Relaxed crystal structures

Dy2O2(SO4) (C2/c), relaxed in r2SCAN+rVV10:
{"group": "C2/c", "cell": {"a": 13.303, "b": 4.13, "c": 7.963, "beta": 107.9}, "sites": [["Dy", "8f", 0.1712, 0.0095, 0.0847], ["S", "4e", 0, 0.4455, 0.25], ["O", "8f", 0.0007, 0.2323, 0.4007], ["O", "8f", 0.0953, 0.3536, 0.7976], ["O", "8f", 0.2451, 0.4807, 0.6227]]}

LiDyOSe (P4/nmm), relaxed in r2SCAN+rVV10:
{"group": "P4/nmm", "origin": 2, "cell": {"a": 3.881, "c": 8.848}, "sites": [["Li", "2a", 0.75, 0.25, 0], ["Dy", "2c", 0.25, 0.25, 0.3757], ["O", "2b", 0.75, 0.25, 0.5], ["Se", "2c", 0.25, 0.25, 0.8193]]}

Dy2Ti2O5S2 (I4/mmm), relaxed in r2SCAN+rVV10:
{"group": "I4/mmm", "cell": {"a": 3.76, "c": 22.831}, "sites": [["Dy", "4e", 0, 0, 0.3335], ["Ti", "4e", 0, 0, 0.0786], ["O", "2a", 0, 0, 0], ["O", "8g", 0, 0.5, 0.0995], ["S", "4e", 0, 0, 0.2051]]}

Dy3BiO4Cl4 (Amm2), relaxed in r2SCAN+rVV10:
{"group": "Amm2", "cell": {"a": 3.84, "b": 7.713, "c": 13.877}, "sites": [["Dy", "2a", 0, 0, 0], ["Dy", "4e", 0.5, 0.2463, 0.1686], ["Bi", "2a", 0, 0, 0.501], ["O", "2b", 0.5, 0, 0.0845], ["O", "2b", 0.5, 0, 0.5856], ["O", "4d", 0, 0.2492, 0.5844], ["Cl", "2a", 0, 0, 0.2605], ["Cl", "2a", 0, 0, 0.7589], ["Cl", "4e", 0.5, 0.2305, 0.8973]]}

Dy3BiO4Cl4 (P4mm), relaxed in r2SCAN+rVV10:
{"group": "P4mm", "cell": {"a": 5.466, "c": 6.828}, "sites": [["Bi", "1a", 0, 0, 0.167], ["Dy", "1b", 0.5, 0.5, 0.173], ["Dy", "2c", 0.5, 0, 0.8304], ["O", "4d", 0.2526, 0.2526, 0], ["Cl", "2c", 0.5, 0, 0.3786], ["Cl", "1a", 0, 0, 0.6526], ["Cl", "1b", 0.5, 0.5, 0.638]]}

KDy(CO3)2 (C2/c), relaxed in r2SCAN+rVV10:
{"group": "C2/c", "cell": {"a": 8.338, "b": 9.525, "c": 6.823, "beta": 110.21}, "sites": [["K", "4e", 0, 0.1253, 0.25], ["Dy", "4e", 0, 0.5955, 0.25], ["C", "8f", 0.233, 0.3773, 0.26], ["O", "8f", 0.0859, 0.3828, 0.1077], ["O", "8f", 0.1711, 0.229, 0.7149], ["O", "8f", 0.2301, 0.0178, 0.6148]]}

DyBi2O4Br (P4/mmm), relaxed in r2SCAN+rVV10:
{"group": "P4/mmm", "cell": {"a": 3.869, "c": 9.148}, "sites": [["Dy", "1a", 0, 0, 0], ["Bi", "2h", 0.5, 0.5, 0.2707], ["O", "4i", 0, 0.5, 0.1498], ["Br", "1b", 0, 0, 0.5]]}
